Relaxed crystal structures

Rb2SiTe4 (C2/m), relaxed in r2SCAN+rVV10:
{"group": "C2/m", "cell": {"a": 15.852, "b": 7.982, "c": 10.423, "beta": 121.81}, "sites": [["Rb", "4i", 0.1538, 0, 0.7902], ["Rb", "4i", 0.4003, 0, 0.6392], ["Si", "4i", 0.1617, 0, 0.2143], ["Te", "4i", 0.3278, 0, 0.2452], ["Te", "4i", 0.1247, 0, 0.4141], ["Te", "8j", 0.0994, 0.2547, 0.0441]]}

Cs2SiTe4 (C2/m), relaxed in r2SCAN+rVV10:
{"group": "C2/m", "cell": {"a": 16.35, "b": 8.122, "c": 10.694, "beta": 122.02}, "sites": [["Cs", "4i", 0.1554, 0, 0.7822], ["Cs", "4i", 0.4057, 0, 0.642], ["Si", "4i", 0.159, 0, 0.2041], ["Te", "4i", 0.3197, 0, 0.2328], ["Te", "4i", 0.1269, 0, 0.4028], ["Te", "8j", 0.0954, 0.2517, 0.0383]]}

K2SiTe4 (P-1), relaxed in r2SCAN+rVV10:
{"group": "P-1", "cell": {"a": 8.32, "b": 7.958, "c": 10.163, "alpha": 89.76, "beta": 117.43, "gamma": 114.63}, "sites": [["K", "2i", 0.3038, 0.1891, 0.7961], ["K", "2i", 0.7844, 0.3575, 0.6328], ["Si", "2i", 0.3236, 0.1827, 0.222], ["Te", "2i", 0.6719, 0.3557, 0.2573], ["Te", "2i", 0.2373, 0.1174, 0.4225], ["Te", "2i", 0.1513, 0.3579, 0.0462], ["Te", "2i", 0.2563, 0.8998, 0.0551]]}

Na2SiTe4 (P-1), relaxed in r2SCAN:
{"group": "P-1", "cell": {"a": 9.284, "b": 8.635, "c": 8.545, "alpha": 88.55, "beta": 114.97, "gamma": 121.06}, "sites": [["Na", "2i", 0.2081, 0.2192, 0.7532], ["Na", "2i", 0.7049, 0.2727, 0.6451], ["Si", "2i", 0.316, 0.1748, 0.235], ["Te", "2i", 0.6416, 0.371, 0.2715], ["Te", "2i", 0.2521, 0.0381, 0.4736], ["Te", "2i", 0.1603, 0.35, 0.0914], ["Te", "2i", 0.2194, 0.9201, -0.0057]]}

Na2SiTe4 (P-1), relaxed in r2SCAN+rVV10:
{"group": "P-1", "cell": {"a": 8.838, "b": 8.571, "c": 8.551, "alpha": 89.42, "beta": 116.21, "gamma": 120.7}, "sites": [["Na", "2i", 0.222, 0.2251, 0.7694], ["Na", "2i", 0.7415, 0.2818, 0.6572], ["Si", "2i", 0.3321, 0.1886, 0.2446], ["Te", "2i", 0.6796, 0.3871, 0.2904], ["Te", "2i", 0.2622, 0.0559, 0.4794], ["Te", "2i", 0.1588, 0.3571, 0.0951], ["Te", "2i", 0.2422, 0.9339, 0.0053]]}

Ba2SiTe4 (P21/m), relaxed in r2SCAN:
{"group": "P2_1/m", "cell": {"a": 7.229, "b": 7.659, "c": 9.621, "beta": 94.55}, "sites": [["Ba", "2e", 0.319, 0.25, 0.5371], ["Ba", "2e", 0.7775, 0.25, 0.0944], ["Si", "2e", 0.1913, 0.75, 0.2839], ["Te", "2e", 0.1711, 0.75, 0.5429], ["Te", "2e", 0.8831, 0.75, 0.1445], ["Te", "4f", 0.3634, 0.0152, 0.2196]]}

CaAl2Te4 (I-4), relaxed in r2SCAN:
{"group": "I-4", "cell": {"a": 7.087, "c": 9.637}, "sites": [["Ca", "2a", 0, 0, 0], ["Al", "2b", 0, 0, 0.5], ["Al", "2c", 0, 0.5, 0.25], ["Te", "8g", 0.272, 0.2904, 0.1479]]}

Al2SnTe4 (C2), relaxed in r2SCAN:
{"group": "C2", "cell": {"a": 8.763, "b": 10.683, "c": 6.704, "beta": 128.6}, "sites": [["Al", "2a", 0, 0, 0], ["Al", "2b", 0, 0.2496, 0.5], ["Sn", "2a", 0, 0.5388, 0], ["Te", "4c", 0.2189, 0.1243, 0.4294], ["Te", "4c", 0.241, 0.3517, 0.9642]]}

Mg2SiTe4 (I-4), relaxed in r2SCAN+rVV10:
{"group": "I-4", "cell": {"a": 6.11, "c": 12.066}, "sites": [["Mg", "2a", 0, 0, 0], ["Si", "2b", 0, 0, 0.5], ["Mg", "2c", 0, 0.5, 0.25], ["Te", "8g", 0.2966, 0.247, 0.1302]]}

CdAl2Te4 (I-4), relaxed in r2SCAN:
{"group": "I-4", "cell": {"a": 6.246, "c": 11.863}, "sites": [["Cd", "2a", 0, 0, 0], ["Al", "2b", 0, 0, 0.5], ["Al", "2c", 0, 0.5, 0.25], ["Te", "8g", 0.2711, 0.2582, 0.1366]]}
